Relaxed point defects in AlBO3 (R-3c)

Each is one defect in a periodic cell, named by the atoms that it adds and removes. Nearby atoms may have rearranged, and its site needn't be the most stable one. Unless it was free, the lattice is the bulk crystal's, which may come from another functional.

F in place of one O atom (Al22B22FO65, charge -1), loosely relaxed in r2SCAN:
110
Lattice="-2.2325 -1.2889 9.1677 -8.93 2.5779 -4.5839 2.2325 -9.0226 -4.5839" pbc="T T T"
Al -6.683 -3.915 -6.876
B -6.654 -6.604 -6.176
O -7.299 -5.338 -5.824
O -2.932 -7.623 -5.71
B -2.247 -6.444 -5.712
O -5.134 -3.784 -5.701
O -7.535 -2.593 -5.737
F -5.008 -6.426 -5.166
Al -6.694 -1.282 -4.591
Al -4.38 -5.05 -4.424
O -8.284 1.065 -3.753
O 0.693 -6.552 -3.451
O -8.066 -3.878 -3.461
O -8.261 -1.25 -3.46
B -4.445 -7.706 -3.377
O -1.373 -7.737 -3.425
B 0.004 -7.748 -3.45
O -1.53 -5.05 -3.408
O -5.98 -5.023 -3.366
B -6.69 -3.855 -3.418
O -3.577 -3.818 -3.366
B -2.195 -3.848 -3.396
O -6.001 -2.657 -3.429
O -3.804 -1.175 -3.424
O -5.892 0.016 -3.446
O -3.724 -6.527 -3.27
Al -6.69 -6.442 -2.303
Al -4.481 -2.541 -2.259
Al -7.007 1.425 -2.333
Al -2.204 -6.459 -2.241
O -0.851 -9.029 -1.163
O -7.548 -5.139 -1.176
O -7.392 -2.469 -1.159
B -6.725 -1.254 -1.158
B -2.246 -1.285 -1.165
O -0.876 -1.286 -1.21
O -7.43 -0.071 -1.156
O -2.934 -0.089 -1.156
O -2.915 -7.833 -1.102
O -0.66 -6.364 -1.143
O -5.167 -6.338 -1.097
B -4.469 -5.151 -1.111
O -3.086 -5.154 -1.107
B 0.019 -5.162 -1.145
O -0.68 -3.966 -1.147
O -5.15 -3.947 -1.12
O -2.937 -2.479 -1.141
O -5.343 -1.265 -1.14
Al 0.093 -7.781 -0.051
Al -4.48 -7.738 0.027
Al -6.707 -3.852 0
Al -2.256 -3.882 0.004
Al -8.946 0.032 -0.012
Al -4.485 0.031 -0.01
O -8.073 -6.368 1.018
B -0.046 -2.648 1.022
O 0.701 -9.12 1.142
O -1.532 -7.651 1.14
B -2.228 -6.465 1.145
B -6.707 -6.409 1.107
O -1.55 -5.265 1.143
O -8.237 -3.767 1.149
B -8.926 -2.573 1.14
O -1.425 -2.626 1.118
O -8.236 -1.379 1.123
O -3.785 -1.384 1.142
O -1.553 0.069 1.104
O -6.047 -7.615 1.15
O -3.613 -6.457 1.163
O -6.002 -5.224 1.16
O -3.791 -3.775 1.159
O -5.853 -2.568 1.15
B -4.474 -2.576 1.15
O -6.001 0.108 1.157
O -8.06 1.28 1.215
Al -2.242 -9.014 2.281
Al -4.463 -5.162 2.31
Al -0.011 -5.167 2.284
Al -6.701 -1.278 2.287
Al -2.244 -1.325 2.289
O -0.69 -8.93 3.412
O -3.086 -7.735 3.446
B 0.004 -7.737 3.421
O -0.689 -6.544 3.434
O -2.925 -5.075 3.447
B -6.697 -3.868 3.442
B -2.238 -3.879 3.44
O -0.864 -3.886 3.433
O -7.383 -2.673 3.432
O -2.946 -2.694 3.435
O -0.766 -1.252 3.447
O -9.587 -1.217 3.353
O -5.159 -1.194 3.442
B -8.927 -0.004 3.408
O -9.618 1.19 3.406
O -5.131 -6.509 3.48
O -5.318 -3.864 3.459
O -7.546 -0.001 3.451
B -4.462 -0.002 3.454
Al -2.229 -6.456 4.584
Al -4.478 -2.566 4.589
O -1.377 -5.161 5.721
O -3.756 -3.944 5.732
O -1.548 -2.483 5.718
O -3.615 -1.279 5.707
B -2.231 -1.285 5.71
O -6.034 -0.087 5.743
B -6.752 -1.269 5.751
Al -2.217 -3.861 6.859
Al -2.241 -1.296 9.127

F in place of one O atom (Al22B22FO65, atomic moments summing to 0.7 μB), loosely relaxed in r2SCAN:
110
Lattice="-2.2325 -1.2889 9.1677 -8.93 2.5779 -4.5839 2.2325 -9.0226 -4.5839" pbc="T T T"
Al -6.698 -6.446 -9.152
Al -6.71 -3.878 -6.87
B -6.942 -6.442 -6.099
O -2.913 -7.644 -5.745
B -2.23 -6.444 -5.727
O -7.43 -5.215 -5.704
O -5.152 -3.794 -5.72
O -7.555 -2.578 -5.73
F -5.104 -6.46 -5.619
Al -6.701 -1.301 -4.593
Al -4.426 -5.116 -4.515
O -5.836 -0.011 -3.456
O -8.216 1.162 -3.48
B -4.462 -7.727 -3.431
O -1.397 -7.73 -3.439
B -0.019 -7.734 -3.447
O -3.764 -6.533 -3.41
O 0.681 -6.544 -3.44
O -5.996 -5.056 -3.436
O -1.54 -5.059 -3.426
O -8.075 -3.866 -3.425
B -6.697 -3.867 -3.436
O -3.6 -3.855 -3.412
B -2.217 -3.861 -3.419
O -6.003 -2.672 -3.437
O -8.241 -1.209 -3.436
O -3.771 -1.2 -3.438
Al -6.703 -6.443 -2.307
Al -2.229 -6.446 -2.274
Al -4.469 -2.57 -2.279
Al -6.671 1.254 -2.343
O -0.868 -9.028 -1.151
O -7.549 -5.15 -1.151
O -7.394 -0.07 -1.163
O -2.928 -0.095 -1.153
O -2.932 -7.83 -1.14
O -5.163 -6.348 -1.139
O -0.701 -6.346 -1.135
B -4.473 -5.154 -1.136
O -3.094 -5.155 -1.135
B -0.005 -5.156 -1.141
O -5.161 -3.956 -1.141
O -0.69 -3.958 -1.143
O -7.395 -2.47 -1.142
O -2.927 -2.48 -1.142
B -6.709 -1.275 -1.147
O -5.328 -1.279 -1.148
B -2.232 -1.287 -1.146
O -0.854 -1.287 -1.145
Al -4.464 -7.734 -0.002
Al -0.001 -7.738 0.016
Al -6.707 -3.864 0.001
Al -2.235 -3.869 -0.001
Al -8.95 0.032 -0.005
Al -4.47 0.002 -0.003
O -8.062 -6.417 1.115
B -6.691 -6.433 1.136
O -3.779 -3.776 1.148
B -8.933 -2.572 1.144
O -5.855 -2.582 1.145
B -4.478 -2.587 1.142
O -1.384 -2.587 1.137
B -0.001 -2.592 1.135
O -8.245 -1.375 1.139
O -3.79 -1.391 1.139
O -6.011 0.098 1.142
O -1.582 0.082 1.12
O -8.072 1.301 1.134
O 0.679 -9.114 1.163
O -6.011 -7.639 1.156
O -1.546 -7.64 1.152
O -3.616 -6.448 1.151
B -2.236 -6.446 1.151
O -1.549 -5.25 1.151
O -5.996 -5.244 1.15
O -8.245 -3.77 1.151
Al -2.228 -9.025 2.294
Al -4.461 -5.159 2.3
Al -0.004 -5.159 2.295
Al -6.705 -1.291 2.286
Al -2.274 -1.326 2.284
O -0.689 -8.93 3.445
O -3.084 -7.738 3.441
B 0.001 -7.735 3.439
O -0.689 -6.539 3.442
O -2.921 -5.07 3.444
B -6.7 -3.879 3.437
O -5.321 -3.876 3.444
B -2.235 -3.875 3.443
O -0.857 -3.867 3.44
O -7.392 -2.686 3.434
O -2.944 -2.69 3.435
O -9.615 -1.201 3.427
O -5.166 -1.2 3.436
B -8.933 0 3.43
O -7.552 0 3.434
B -4.476 -0.004 3.439
O -9.619 1.194 3.438
O -5.144 -6.532 3.458
O -0.773 -1.217 3.459
Al -2.231 -6.448 4.588
Al -4.467 -2.581 4.585
O -1.382 -5.155 5.731
O -3.767 -3.957 5.734
O -1.547 -2.483 5.737
B -6.687 -1.294 5.719
O -3.617 -1.289 5.726
B -2.236 -1.287 5.733
O -6.008 -0.096 5.726
Al -2.23 -3.861 6.878

F in place of one O atom (Al42B42FO125, charge +1), relaxed in r2SCAN:
210
Lattice="4.465 -10.3115 4.5839 -11.1625 -1.2889 -4.5839 0 0 -13.7516" pbc="T T T"
O -10.463 -2.679 -17.172
Al -8.862 -2.696 -16.163
O -7.392 -7.831 -14.896
B -8.933 -5.155 -14.905
O -7.556 -5.151 -14.91
O -5.169 -3.957 -14.903
O -9.619 -3.946 -14.923
O -7.433 -2.483 -14.922
F -9.855 -1.29 -14.9
B -6.733 -1.289 -14.9
O -5.356 -1.291 -14.9
Al -6.702 -3.874 -13.754
O -10.31 -2.555 -12.655
O -5.847 -10.333 -12.557
B -4.467 -10.324 -12.593
O -3.782 -9.131 -12.598
O -6.004 -7.641 -12.605
O -8.077 -6.444 -12.611
B -6.699 -6.445 -12.609
O -3.617 -6.448 -12.603
B -2.237 -6.444 -12.606
O -6.009 -5.252 -12.609
O -1.548 -5.248 -12.607
O -8.244 -3.759 -12.614
O -3.782 -3.772 -12.612
B -8.93 -2.566 -12.62
O -5.862 -2.574 -12.617
B -4.482 -2.585 -12.617
O -1.38 -2.577 -12.608
B -0.002 -2.588 -12.608
O -8.243 -1.363 -12.624
O -3.794 -1.388 -12.619
Al -6.697 -8.992 -11.472
Al -2.235 -9.016 -11.462
Al -8.924 -5.155 -11.458
Al -4.464 -5.155 -11.462
Al -0.006 -5.163 -11.465
Al -2.278 -1.303 -11.489
Al -6.69 -1.289 -11.445
O -2.968 -10.406 -10.293
O 1.532 -10.409 -10.313
O -5.152 -8.941 -10.29
O -0.7 -8.932 -10.31
O -7.545 -7.734 -10.312
B -4.465 -7.732 -10.308
O -3.088 -7.739 -10.301
B -0.007 -7.736 -10.312
O 1.373 -7.738 -10.311
O -5.158 -6.543 -10.314
O -0.693 -6.539 -10.311
O -7.384 -5.059 -10.318
O -2.922 -5.06 -10.315
O 1.537 -5.055 -10.315
O -9.781 -3.859 -10.329
B -6.695 -3.864 -10.318
O -5.316 -3.868 -10.318
B -2.234 -3.865 -10.318
O -0.852 -3.861 -10.318
O -7.39 -2.67 -10.321
O -2.924 -2.67 -10.322
O -9.62 -1.194 -10.323
O -5.149 -1.191 -10.315
O -0.705 -1.206 -10.322
Al -0.009 -10.309 -9.172
Al -6.697 -6.438 -9.163
Al -2.23 -6.433 -9.164
Al 2.23 -6.446 -9.171
Al -8.931 -2.578 -9.167
Al -4.466 -2.579 -9.167
Al 0 -2.606 -9.156
Al -4.393 -10.193 -9.05
O -5.992 -10.211 -8.04
O -1.545 -10.207 -8.014
O 2.925 -10.224 -8.01
B -6.694 -9.013 -8.021
O -3.582 -8.978 -7.967
B -2.198 -8.998 -7.987
O 0.854 -9.023 -8.02
B 2.231 -9.027 -8.02
O -5.999 -7.825 -8.014
O -1.519 -7.809 -8.011
O 2.925 -7.833 -8.016
O -8.24 -6.354 -8.024
O -3.77 -6.345 -8.018
O 0.699 -6.345 -8.019
B -8.928 -5.156 -8.026
O -5.838 -5.155 -8.026
B 0.005 -5.155 -8.019
B -4.458 -5.15 -8.023
O -1.373 -5.148 -8.021
O -8.239 -3.961 -8.027
O -3.77 -3.955 -8.025
O 0.697 -3.957 -8.024
O -10.475 -2.484 -8.024
O -6.007 -2.482 -8.025
O -1.54 -2.477 -8.028
O -8.08 -1.289 -8.022
B -6.699 -1.288 -8.022
O -3.611 -1.284 -8.022
B -2.234 -1.284 -8.024
Al 0.014 -7.723 -6.868
Al -6.694 -3.867 -6.885
Al -2.231 -3.864 -6.874
Al -4.461 -7.706 -6.844
B -4.466 -10.309 -5.722
O -3.086 -10.311 -5.726
B 0.002 -10.306 -5.727
O 1.384 -10.308 -5.729
B 4.314 -10.311 -5.732
O -5.155 -9.114 -5.727
O -0.685 -9.11 -5.726
O 3.762 -9.104 -5.724
O -7.385 -7.644 -5.73
O -2.913 -7.635 -5.717
O 1.546 -7.635 -5.721
B -6.7 -6.447 -5.733
O -5.319 -6.442 -5.725
B -2.223 -6.441 -5.722
O -0.844 -6.44 -5.724
B 2.236 -6.438 -5.726
O -7.386 -5.252 -5.742
O -2.914 -5.247 -5.729
O 1.546 -5.246 -5.729
O -9.624 -3.777 -5.734
O -5.154 -3.779 -5.731
O -0.687 -3.77 -5.733
B -8.933 -2.583 -5.739
O -7.554 -2.579 -5.734
B -4.462 -2.585 -5.732
O -3.083 -2.577 -5.732
B 0.002 -2.576 -5.735
O -9.623 -1.386 -5.721
O -5.151 -1.388 -5.73
O -0.69 -1.381 -5.739
Al -6.7 -9.024 -4.578
Al -2.23 -9.022 -4.574
Al 2.193 -9.005 -4.556
Al -8.934 -5.185 -4.615
Al -4.449 -5.161 -4.586
Al -0.001 -5.151 -4.58
Al -6.69 -1.29 -4.599
Al -2.236 -1.289 -4.582
O 2.925 -10.398 -3.451
O -8.051 -3.912 -3.493
B -6.666 -3.892 -3.473
O -6.01 -10.407 -3.436
O -1.542 -10.406 -3.435
O -3.774 -8.932 -3.433
O 0.681 -8.924 -3.426
O -5.844 -7.739 -3.434
B -4.464 -7.736 -3.433
O -1.384 -7.731 -3.43
B -0.008 -7.726 -3.427
O 3.091 -7.733 -3.437
O -8.243 -6.545 -3.442
O -3.773 -6.543 -3.435
O 0.69 -6.537 -3.434
O -5.988 -5.081 -3.447
O -1.546 -5.062 -3.436
O -3.613 -3.869 -3.439
B -2.234 -3.866 -3.438
O 0.855 -3.867 -3.443
O -6.013 -2.682 -3.446
O -1.544 -2.671 -3.439
O -8.246 -1.215 -3.421
O -3.786 -1.194 -3.435
B -0.004 -0.001 -3.437
Al -4.468 -10.314 -2.291
Al -0.005 -10.312 -2.284
Al 4.461 -10.308 -2.286
Al -6.699 -6.457 -2.296
Al -2.239 -6.444 -2.288
Al 2.232 -6.444 -2.289
Al -4.469 -2.58 -2.297
Al -0.003 -2.58 -2.299
O 3.613 -9.021 -1.15
B -0.012 -5.159 -1.15
O 1.37 -5.161 -1.154
O -2.929 -10.221 -1.139
O 1.542 -10.219 -1.146
B -6.702 -9.026 -1.141
O -5.322 -9.031 -1.13
B -2.235 -9.027 -1.142
O -0.856 -9.024 -1.14
B 2.231 -9.024 -1.144
O -2.926 -7.832 -1.141
O 1.543 -7.829 -1.145
O -0.698 -6.354 -1.144
O -5.163 -6.349 -1.146
B -4.476 -5.153 -1.148
O -3.096 -5.153 -1.147
O -0.695 -3.961 -1.148
O -2.932 -2.484 -1.145
B -2.239 -1.291 -1.147
O -0.858 -1.293 -1.141
Al -4.464 -7.733 -0.005
Al -0.003 -7.735 0.002
Al -2.238 -3.873 -0.007
Al -0.006 -0.004 -0.007
B -0.011 -10.311 1.149
O 3.081 -10.313 1.147
O 0.682 -9.119 1.149
O -1.549 -7.64 1.148
O 2.919 -7.647 1.149
B 2.231 -6.451 1.146
O 0.851 -6.447 1.147
O 0.692 -3.776 1.138
O -1.393 -10.318 1.154
Al 2.227 -9.026 2.292
O 3.771 -8.932 3.448
